Relaxed structures: amorphous Si74H26 at 1.941 g/cm³

A learned potential made each cell by melting and quenching, and DFT then relaxed it at 0 K.

A cell of the glass, at a fixed density (H32Si91), relaxed in r2SCAN+rVV10:
123
Lattice="13.0335 0 0 0 13.0335 0 0 0 13.0335" pbc="T T T"
Si 3.124 1.13 0.333
Si 10.38 1.439 0.276
Si 7.466 7.434 0.502
Si 2.185 10.75 0.496
H 11.681 7.808 0.639
H 2.273 9.294 0.806
Si 7.65 11.53 0.806
Si 4.029 12.089 0.889
Si 0.831 1.043 0.957
Si 10.279 3.582 1.212
H 4.466 7.946 1.151
H 10.516 0.358 1.302
Si 6.857 2.148 1.268
Si 8.409 9.41 1.336
Si 4.242 4.823 1.516
Si 0.309 11.8 1.479
Si 4.499 2.488 1.64
H 12.675 5.642 1.692
H 1.974 3.573 1.799
H 1.56 6.931 1.756
H 4.443 12.133 2.324
Si 7.667 0.237 2.404
Si 8.188 3.768 2.355
Si 12.204 4.399 2.37
Si 7.533 5.986 2.382
Si 0.874 2.799 2.472
Si 2.56 6.163 2.561
H 11.809 7.978 2.872
H 0.101 11.513 2.928
H 11.967 1.679 3.408
Si 5.512 5.456 3.43
Si 9.003 9.472 3.607
Si 10.681 7.885 3.839
Si 4.204 2.026 3.947
Si 9.363 5.951 3.858
H 6.497 10.693 3.911
Si 8.977 1.194 4.17
H 11.136 11.811 4.22
Si 6.649 12.155 4.193
Si 3.985 6.986 4.275
Si 11.118 4.509 4.427
Si 11.079 2.137 4.534
Si 1.903 2.174 4.494
H 3.518 12.018 4.496
Si 7.939 3.191 4.714
Si 5.629 3.623 4.927
Si 2.094 5.798 4.86
Si 9.969 11.199 4.926
Si 4.63 12.951 4.852
H 1.065 6.853 5.12
H 1.09 12.056 5.232
Si 7.439 8.615 5.257
Si 8.351 12.674 5.733
Si 5.134 8.312 5.777
Si 1.18 0.374 5.859
Si 8.435 6.631 5.889
H 4.548 9.674 5.988
Si 1.579 3.851 6.077
Si 11.12 7.902 6.109
Si 12.064 1.119 6.408
H 0.123 3.96 6.426
H 11.247 12.889 6.502
Si 10.736 5.494 6.625
H 12.54 7.877 6.584
Si 9.033 3.824 6.875
Si 10.213 9.942 6.857
Si 5.013 3.557 7.221
Si 7.902 9.798 7.192
Si 4.798 12.898 7.173
Si 2.621 0.519 7.737
Si 7.785 5.537 7.819
Si 8.166 0.652 7.888
Si 2.808 2.925 7.858
Si 6.009 1.642 8.099
Si 5.076 7.436 8.065
Si 6.106 11.072 8.151
H 1.351 6.085 8.317
H 0.298 12.144 8.321
H 3.283 7.388 8.579
Si 11.734 1.705 8.651
Si 9.509 2.347 8.658
Si 5.665 5.259 8.671
Si 11.126 6.147 8.927
H 12.019 7.338 8.859
Si 10.945 10.548 8.968
Si 12.12 12.491 9.136
Si 7.955 8.737 9.278
Si 2.055 6.834 9.4
H 12.019 9.579 9.356
Si 5.655 9.167 9.505
Si 7.671 12.147 9.541
Si 8.905 6.658 9.55
H 4.345 12.065 9.728
H 1.285 8.051 9.752
Si 2.965 12.635 9.919
Si 2.152 3.293 10.116
Si 5.516 2.111 10.403
Si 12.881 2.886 10.357
Si 9.09 10.465 10.385
H 1.344 9.94 10.499
Si 8.573 3.266 10.693
Si 11.817 4.917 10.797
Si 6.35 4.432 10.862
Si 3.357 1.568 11.083
Si 2.659 5.365 11.144
Si 1.756 11.16 11.248
Si 6.656 0.243 11.276
H 11.363 8.227 11.339
Si 12.735 12.28 11.323
H 12.791 5.836 11.454
Si 4.621 9.586 11.532
Si 8.181 6.031 11.726
Si 9.938 4.596 12.115
Si 12.458 1.391 12.158
H 1.628 5.632 12.19
Si 4.718 5.527 12.297
H 0.564 8.216 12.262
Si 8.195 1.606 12.352
Si 12.185 8.609 12.523
Si 5.751 11.483 12.484
Si 9.503 10.741 12.715
Si 5.227 7.769 12.9
Si 11.804 10.904 12.941

A cell of the glass, at a fixed density (H32Si91), relaxed in r2SCAN+rVV10:
123
Lattice="13.0335 0 0 0 13.0335 0 0 0 13.0335" pbc="T T T"
Si 2.363 0.997 0.258
Si 2.084 5.137 0.283
Si 12.124 11.171 0.426
Si 6.81 3.289 0.453
Si 1.271 12.01 0.553
Si 9.074 1.078 0.711
Si 8.799 9.921 0.677
Si 5.494 5.116 0.781
H 7.933 6.745 0.825
Si 6.468 10.05 0.963
Si 10.045 11.962 0.994
Si 0.16 5.903 1.226
Si 5.641 12.248 1.31
Si 11.203 4.796 1.403
Si 11.963 9.184 1.742
Si 3.543 4.359 1.826
Si 12.171 2.701 1.855
Si 6.932 6.465 1.912
Si 3.596 7.817 2.135
Si 7.351 0.531 2.228
Si 2.894 2.192 2.205
Si 9.78 8.602 2.389
Si 10.255 1.734 2.634
Si 5.827 8.408 2.578
Si 2.177 11.536 2.589
Si 7.092 2.905 2.776
Si 9.972 6.171 2.817
Si 4.355 12.086 3.244
Si 0.864 2.144 3.279
Si 2.344 9.371 3.326
Si 10.326 12.548 3.278
Si 2.958 5.915 3.432
Si 7.971 5.13 3.549
Si 0.572 6.178 3.513
Si 0.219 8.508 3.602
Si 8.152 12.021 3.898
Si 4.041 1.227 3.993
Si 1.078 12.901 4.099
Si 8.606 9.67 4.182
Si 11.521 5.256 4.32
Si 5.529 2.939 4.478
Si 10.462 3.061 4.546
Si 6.691 8.421 4.798
H 12.519 8.99 4.814
Si 12.011 12.349 4.833
Si 3.784 10.406 4.854
Si 4.084 4.777 5.093
H 9.491 9.771 5.388
H 2.927 3.945 5.547
Si 0.841 2.597 5.553
Si 2.496 0.915 5.712
Si 11.838 1.506 5.688
Si 7.183 6.192 5.669
H 2.816 11.212 5.667
Si 7.51 12.766 6.023
H 2.636 7.819 6.104
Si 6.913 2.062 6.181
H 4.457 5.657 6.231
Si 11.116 6.585 6.15
Si 5.365 9.606 6.345
Si 9.002 3.081 6.381
H 1.098 9.642 6.609
H 11.339 9.728 6.738
Si 9.042 7.071 6.763
Si 11.397 11.218 6.761
Si 0.545 4.419 6.966
Si 1.666 8.359 7.095
H 4.771 8.675 7.345
Si 5.789 11.732 7.263
Si 10.306 1.409 7.408
Si 0.008 6.74 7.393
Si 9.413 12.308 7.375
Si 3.954 0.236 7.475
Si 9.802 4.891 7.635
Si 6.265 5.9 7.932
H 8.906 8.039 7.889
H 12.342 11.613 7.854
Si 5.455 1.997 8.014
Si 2.412 4.063 8.255
Si 4.748 4.164 8.415
H 2.356 8.592 8.389
Si 11.837 4.15 8.581
H 3.198 12.886 8.709
H 2.212 2.688 8.825
Si 8.038 4.891 9.2
Si 10.79 2.252 9.454
H 9.225 9.923 9.46
Si 8.895 11.378 9.456
Si 6.648 11.919 9.487
Si 12.562 6.105 9.596
H 2.738 6.683 9.849
Si 6.697 1.236 9.863
Si 1.743 5.577 9.856
Si 8.543 2.681 10.07
H 11.584 1.27 10.232
H 1.172 1.136 10.389
H 8.321 5.756 10.392
H 1.207 8.232 10.456
H 5.805 11.187 10.476
H 2.042 11.29 10.613
H 9.635 12.036 10.575
Si 4.609 4.09 10.784
H 9.926 7.244 11.024
Si 2.361 4.03 11.369
Si 11.191 6.568 11.429
H 6.125 7.014 11.386
H 4.295 12.474 11.367
Si 1.252 2.061 11.558
Si 5.63 2.153 11.783
Si 4.976 6.18 11.842
Si 1.414 8.499 11.909
Si 2.23 10.663 11.955
H 12.058 10.641 12.054
H 3.688 10.471 12.191
H 11.44 1.237 12.344
Si 8.808 3.02 12.346
Si 10.762 4.33 12.254
H 9.122 9.434 12.332
Si 4.44 0.301 12.57
Si 12.243 2.482 12.555
H 5.843 9.506 12.748
Si 3.111 7.184 12.873
Si 12.535 7.729 13.023

A cell of the glass, at a fixed density (H32Si91), relaxed in r2SCAN+rVV10:
123
Lattice="13.0335 0 0 0 13.0335 0 0 0 13.0335" pbc="T T T"
Si 7.16 6.736 0.182
Si 1.643 8.074 0.209
Si 10.624 2.451 0.323
Si 0.725 4.809 0.307
Si 6.383 0.604 0.36
Si 11.469 4.601 0.421
Si 2.098 10.413 0.386
Si 2.468 1.345 0.518
Si 5.691 10.189 0.56
Si 7.19 4.421 0.674
H 6.46 12.179 0.697
Si 5.186 7.886 0.762
Si 8.755 8.283 1.034
Si 11.122 8.562 1.025
Si 2.568 3.645 1.061
Si 11.701 10.792 1.17
Si 9.951 12.263 1.181
Si 8.82 3.086 1.631
Si 11.559 0.827 1.924
H 4.461 3.006 1.878
Si 1.108 6.569 1.908
H 5.629 10.664 1.98
Si 7.547 1.288 2.322
Si 5.608 3.811 2.432
Si 2.768 0.347 2.627
Si 11.144 5.28 2.643
Si 1.844 11.265 2.57
Si 12.107 7.365 2.754
Si 8.458 12.204 2.93
Si 4.633 7.756 3.025
Si 12.65 11.912 2.958
Si 1.998 4.686 3.154
H 3.205 8.126 3.231
Si 8.203 8.192 3.399
Si 9.168 4.387 3.474
H 1.932 1.177 3.556
H 2.427 10.398 3.641
Si 12.808 4.046 3.749
Si 4.764 0.22 3.888
Si 5.21 5.611 3.867
Si 6.396 11.534 3.915
Si 11.694 1.97 4.004
Si 6.175 2.11 4.016
Si 6.167 9.186 4.125
Si 7.585 5.983 4.179
H 12.79 9.864 4.536
Si 12.109 8.544 4.765
H 12.442 1.074 4.932
Si 9.576 11.52 4.917
Si 9.771 9.116 4.967
Si 9.785 2.822 5.075
Si 3.329 4.853 5.215
H 4.113 12.987 5.215
H 10.826 12.145 5.437
H 3.232 7.969 5.503
H 2.636 1.804 5.622
H 6.076 8.838 5.578
Si 7.814 1.71 5.72
Si 12.474 5.066 5.825
Si 7.613 12.386 5.802
Si 2.646 6.859 6.316
Si 0.255 7.181 6.341
Si 8.311 5.919 6.409
Si 10.262 4.62 6.457
H 4.768 2.328 6.613
Si 3.324 2.726 6.567
Si 8.8 8.143 6.898
H 0.176 2.24 7.093
H 7.562 8.893 7.262
Si 0.045 3.655 7.566
H 9.594 10.369 7.601
H 12.893 7.507 7.746
H 5.142 7.962 7.685
H 11.582 12.711 7.702
Si 7.778 2.308 8.04
H 6.039 10.815 7.953
Si 6.979 11.964 8.001
Si 7.262 4.652 8.081
H 9.709 8.212 8.064
Si 4.053 7.086 8.247
Si 11 3.912 8.527
H 2.565 5.11 8.71
H 10.97 6.992 8.849
Si 8.907 10.909 8.807
Si 2.555 2.069 8.86
Si 11.533 0.226 9.098
H 4.375 10.974 9.15
Si 9.929 2.007 9.192
Si 1.576 4.12 9.233
Si 5.437 5.499 9.297
H 1.403 12.166 9.339
Si 6.509 0.791 9.365
H 8.051 9.64 9.539
H 0.089 9.801 9.485
Si 0.897 0.502 9.678
Si 10.568 5.836 9.687
Si 8.336 5.519 9.96
H 1.98 8.697 10.107
Si 4.471 1.615 10.208
Si 3.387 8.2 10.202
Si 4.662 10.142 10.347
Si 10.568 11.433 10.355
H 1.536 6.546 10.671
Si 6.876 9.247 10.673
Si 6.768 6.938 10.826
Si 12.376 9.981 10.765
Si 5.291 3.745 10.855
Si 0.768 5.324 11.065
H 2.753 4.338 11.29
Si 7.664 0.518 11.444
Si 9.244 2.192 11.416
Si 7.587 3.839 11.452
Si 11.671 6.022 11.623
Si 0.712 0.608 12.069
Si 9.092 11.878 12.106
H 12.567 1.523 12.183
Si 12.457 8.105 12.21
Si 4.278 0.568 12.342
Si 3.559 7.106 12.293
Si 4.04 11.217 12.327
Si 3.764 4.734 12.351
Si 0.176 11.36 12.465
Si 7.839 9.997 12.698

A cell of the glass, at a fixed density (H32Si91), relaxed in r2SCAN+rVV10:
123
Lattice="13.0335 0 0 0 13.0335 0 0 0 13.0335" pbc="T T T"
Si 11.56 10.396 -0.001
Si 4.943 6.044 0.539
Si 12.028 6.399 0.492
Si 9.23 10.672 0.462
Si 4.365 9.787 0.685
Si 2.534 0.229 0.771
Si 1.247 5.493 0.772
Si 8.258 12.777 1.142
Si 2.899 7.114 1.184
Si 4.731 3.816 1.271
Si 9.909 5.241 1.402
Si 0.328 9.78 1.475
Si 6.723 2.758 1.81
Si 4.208 11.855 1.829
Si 11.844 1.59 2.122
Si 6.305 6.623 2.334
Si 8.609 6.974 2.34
Si 8.859 9.35 2.341
Si 12.47 7.804 2.43
Si 0.911 0.559 2.521
Si 8.854 3.351 2.556
H 4.033 4.128 2.561
Si 5.222 8.668 2.593
Si 6.405 12.282 2.605
Si 9.644 1.019 2.661
Si 1.074 4.451 2.833
Si 0.866 11.307 3.256
H 5.968 5.672 3.439
Si 12.037 3.613 3.501
Si 6.878 10.092 3.488
Si 6.104 1.348 3.598
Si 1.945 2.379 3.708
Si 1.035 6.641 3.722
Si 3.274 7.545 3.694
Si 10.743 9.051 3.726
Si 3.114 11.366 3.928
H 8.734 3.772 3.993
Si 9.608 6.886 4.467
Si 4.069 1.996 4.584
H 7.023 1.57 4.758
Si 12.364 10.357 4.833
Si 9.494 0.15 4.87
Si 11.086 5.214 4.991
H 8.311 12.272 4.959
Si 3.289 9.42 5.209
Si 0.262 2.738 5.305
Si 4.283 6.195 5.354
H 7.399 6.139 5.476
Si 3.548 12.987 5.621
Si 12.967 6.447 5.722
Si 7.218 9.246 5.679
H 9.211 1.316 5.753
H 6.305 3.817 5.766
Si 4.809 3.903 5.794
Si 9.491 8.677 5.846
H 4.687 9.37 5.753
H 2.462 4.634 5.975
Si 6.34 7.048 6.035
Si 11.302 12.119 5.952
H 4.746 12.459 6.357
Si 12.762 0.83 6.506
H 3.402 6.562 6.512
Si 12.899 8.649 6.535
Si 1.093 4.6 6.551
H 6.803 10.169 6.773
Si 1.811 0.068 7.161
H 4.413 3.781 7.232
Si 10.351 4.802 7.195
Si 1.961 9.406 7.23
H 9.189 5.705 7.397
Si 10.919 8.984 7.724
H 8.851 2.079 7.757
Si 10.5 11.257 8.036
H 9.001 11.407 8.021
H 11.366 5.545 8.217
Si 10.005 2.8 8.359
Si 6.374 6.584 8.35
Si 1.098 11.237 8.405
H 4.201 7.553 8.542
Si 11.875 1.426 8.567
H 7.615 5.782 8.575
H 10.353 7.998 8.692
H 6.411 2.88 8.862
Si 1.155 4.581 8.867
H 5.623 10.921 8.919
H 6.608 7.925 8.969
Si 3.299 8.654 9.006
Si 2.513 1.097 9.148
H 3.719 1.987 9.13
Si 0.623 2.438 9.616
Si 12.448 5.942 9.643
H 9.553 3.243 9.728
Si 11.2 12.595 9.845
Si 5.007 5.476 9.948
Si 4.568 10.431 9.858
Si 12.882 8.237 9.978
Si 2.716 11.914 10
H 8.547 7.156 10.069
Si 6.094 3.381 10.239
Si 2.686 5.478 10.435
H 9.877 13.02 10.444
H 8.466 10.004 10.491
H 4.957 0.366 10.839
Si 2.012 7.825 10.826
Si 11.523 4.948 11.524
Si 8.173 7.116 11.511
H 10.268 7.998 11.5
Si 5.256 1.628 11.585
Si 7.976 3.312 11.613
Si 5.813 6.933 11.609
Si 12.926 3.06 11.709
Si 5.616 9.368 11.743
Si 8.016 9.498 11.833
Si 12.442 12.237 11.858
Si 11.667 8.262 11.976
Si 1.734 11.744 12.105
Si 1.996 3.989 12.205
Si 9.261 5.12 12.209
H 10.424 1.565 12.32
Si 11.825 1.346 12.821
Si 7.238 1.507 12.908
Si 2.163 9.245 12.949
Si 3.479 2.3 12.986

A cell of the glass, at a fixed density (H32Si91), relaxed in r2SCAN+rVV10:
123
Lattice="13.0335 0 0 0 13.0335 0 0 0 13.0335" pbc="T T T"
Si 10.634 1.118 0.123
Si 5.379 5.305 0.099
Si 7.698 5.806 0.19
Si 4.879 3.053 0.377
Si 8.613 12.881 0.377
Si 1.298 0.582 0.579
Si 2.511 2.622 0.622
Si 10.17 3.342 0.651
Si 12.237 4.587 0.742
H 12.084 7.905 0.798
H 4.603 8.949 0.838
Si 7.533 9.122 0.772
H 12.324 10.606 1.044
Si 3.595 6.173 1.36
H 9.97 7.306 1.436
Si 2.256 11.618 1.358
Si 4.628 11.766 1.363
Si 10.955 10.519 1.615
Si 12.401 6.739 1.664
Si 12.37 1.226 1.822
Si 8.541 7.263 1.845
H 3.663 7.576 1.824
Si 5.478 9.601 1.856
H 0.782 6.847 2.128
Si 6.235 2.795 2.334
H 10.817 9.289 2.433
H 10.805 11.684 2.53
Si 7.787 12.638 2.548
Si 8.703 3.083 2.602
Si 12.911 3.486 2.641
Si 5.657 0.492 2.85
Si 2.114 2.979 2.907
H 11.57 6.795 2.899
H 2.023 9.016 2.88
Si 3.287 4.899 3.362
Si 1.897 10.429 3.372
H 7.618 9.462 3.543
Si 9.146 1.018 3.717
Si 11.409 0.683 3.887
Si 2.382 0.857 3.934
Si 5.129 8.414 3.942
Si 8.066 10.821 3.95
Si 5.436 4.256 4.087
H 3.671 8.178 4.095
Si 8.447 6.731 4.161
H 3.101 10.701 4.215
Si 9.484 4.574 4.279
H 12.125 9.273 4.284
H 9.513 10.661 4.288
H 2.656 5.802 4.378
Si 11.838 4.408 4.61
Si 6.182 6.415 4.757
Si 0.084 10.215 4.877
Si 4.486 0.842 4.969
H 5.482 9.383 5.034
Si 12.077 2.303 5.543
Si 12.256 12.286 5.472
H 10.422 8.81 5.727
Si 0.882 0.888 5.75
Si 8.657 0.443 5.949
Si 9.112 8.128 5.94
Si 5.471 2.847 6.033
Si 7.235 11.576 5.989
Si 9.169 3.971 6.525
H 3.706 6.999 6.524
H 12.741 7.021 6.558
Si 5.083 12.233 6.575
Si 11.932 5.785 6.722
Si 7.61 2.311 6.902
Si 5.065 6.573 7.001
Si 0.62 9.471 7.039
Si 9.617 6.2 7.137
H 1.469 8.25 7.14
Si 10.536 12.548 7.087
Si 7.761 9.66 7.259
H 3.293 0.552 7.379
H 10.147 11.147 7.464
Si 11.039 2.821 7.56
H 12.346 9.201 7.714
Si 1.856 0.36 7.781
Si 5.045 4.273 7.981
Si 4.148 10.577 8.021
Si 5.692 8.744 8.164
Si 1.822 11.043 8.281
Si 5.168 0.214 8.728
Si 12.063 4.518 8.78
Si 10.567 1.01 8.916
Si 8.307 1.63 9.042
Si 8.688 6.448 9.216
H 2.672 6.611 9.288
Si 8.441 10.549 9.404
H 2.057 4.689 9.455
Si 6.766 5.026 9.462
Si 4.29 2.276 9.564
Si 7.279 12.661 9.583
Si 1.892 1.69 9.735
Si 0.963 3.812 9.96
Si 4.077 11.746 10.178
Si 10.481 5.435 10.387
Si 6.403 9.488 10.434
Si 8.88 8.353 10.549
H 3.287 8.524 10.54
Si 7.581 3.189 10.646
Si 3.262 7.033 10.586
H 11.404 10.07 10.56
Si 1.824 11.303 10.633
Si 10.31 11.037 10.889
Si 11.397 0.247 11.035
Si 5.424 6.259 11.013
H 11.267 6.475 11.137
Si 0.77 0.26 11.29
Si 5.722 2.074 11.504
Si 6.893 0.036 11.818
Si 7.095 7.769 11.933
Si 9.071 4.346 11.966
Si 5.43 11.304 12.046
Si 1.091 4.119 12.347
Si 2.115 6.227 12.519
Si 1.837 10.071 12.627
H 1.011 7.202 12.735
H 2.891 9.025 12.679
H 0.525 9.389 12.788
Si 9.268 10.667 13.025

A cell of the glass, at a fixed density (H32Si91), relaxed in r2SCAN+rVV10:
123
Lattice="13.0335 0 0 0 13.0335 0 0 0 13.0335" pbc="T T T"
Si 9.357 11.321 0.166
Si 0.454 0.352 0.322
Si 8.97 2.451 0.363
H 1.197 10.121 0.479
Si 12.438 6.867 0.713
Si 6.654 3.028 0.819
Si 11.221 4.78 0.796
Si 9.055 5.837 0.807
Si 1.817 6.635 0.927
Si 11.365 10.617 1.083
Si 6.999 8.562 1.298
Si 3.191 8.65 1.395
Si 2.69 4.317 1.583
H 2.213 11.7 1.581
Si 5.699 12.233 1.596
Si 7.542 10.801 1.667
H 4.086 4.722 2.034
Si 7.324 4.837 2.101
Si 11.295 8.489 2.081
Si 9.045 7.69 2.231
H 11.636 11.552 2.228
Si 5.998 1.383 2.326
Si 0.19 1.517 2.392
Si 11.726 3.399 2.644
Si 5.138 7.986 2.596
Si 2.51 10.623 2.575
H 8.236 4.229 3.127
Si 2.151 2.571 3.15
H 7.162 1.382 3.272
H 10.479 2.918 3.314
Si 5.553 5.817 3.351
H 0.564 5.86 3.447
H 1.268 10.501 3.401
Si 4.307 11.842 3.444
H 12.788 0.569 3.471
H 9.61 12.967 3.558
Si 4.044 1.213 3.658
H 5.103 8.809 3.855
H 2.63 8.677 3.965
Si 7.819 10.415 4.14
Si 12.814 4.824 4.187
Si 11.839 8.81 4.389
Si 8.441 8.06 4.524
Si 9.378 12.139 4.792
H 11.808 5.585 4.983
H 4.355 1.603 5.073
Si 1.356 3.43 5.184
Si 6.835 6.471 5.211
Si 5.686 11.026 5.232
H 2.116 12.43 5.247
H 8.567 3.363 5.342
H 7.837 5.363 5.268
H 3.479 6.911 5.272
Si 2.757 8.21 5.377
Si 11.244 10.838 5.506
H 7.303 1.354 5.6
H 5.861 12.355 5.906
H 0.736 2.323 5.97
H 2.425 4.089 5.984
Si 0.47 8.254 5.983
H 10.387 4.723 6.076
Si 10.348 7.945 6.055
Si 8.262 0.523 6.381
Si 9.323 3.809 6.547
Si 3.896 9.977 6.469
Si 2.215 11.664 6.527
Si 0.19 10.483 6.836
H 2.468 6.35 7.027
H 11.84 12.805 7.095
Si 9.829 9.927 7.209
Si 7.582 10.318 7.235
H 5.382 2.903 7.284
H 3.236 1.464 7.55
Si 12.1 6.902 7.453
Si 6.478 6.649 7.57
Si 9.658 1.813 7.724
Si 12.308 4.578 8.024
Si 7.888 4.834 8.117
Si 7.267 12.427 8.144
Si 3.055 0.116 8.159
Si 11.157 0.126 8.384
H 2.001 2.941 8.37
Si 5.915 3.555 8.519
Si 2.658 6.015 8.457
Si 6.653 8.716 8.605
Si 4.568 9.892 8.742
Si 5.06 12.203 8.865
H 8.883 2.081 8.993
Si 1.388 4.154 8.976
Si 4.875 5.631 8.983
Si 12.644 10.272 9.112
Si 10.467 11.004 9.206
H 12.769 2.446 9.251
Si 12.529 8.011 9.533
Si 12.707 1.061 9.82
Si 11.215 4.527 10.044
Si 1.768 7.528 9.979
Si 1.813 0.219 10.147
Si 8.913 4.894 10.212
Si 2.907 9.511 10.393
Si 7.988 12.562 10.443
Si 6.067 2.286 10.477
Si 1.138 11.071 10.63
Si 7.726 8.544 10.733
H 11.842 5.876 10.898
Si 5.74 12.994 10.949
Si 8.945 10.524 11.014
Si 1.382 4.066 11.329
Si 8.105 3.027 11.374
Si 4.83 6.039 11.4
Si 11.47 7.302 11.532
Si 9.111 6.795 11.602
Si 2.399 6.171 11.756
Si 11.77 1.227 11.948
Si 12.113 3.566 11.992
Si 5.2 3.746 12.107
Si 9.457 0.469 12.204
Si 5.959 8.165 12.213
Si 2.594 0.697 12.354
Si 4.096 9.657 12.413
Si 3.025 3.013 12.621
Si 4.413 12.11 12.689
Si 0.255 11.08 12.853
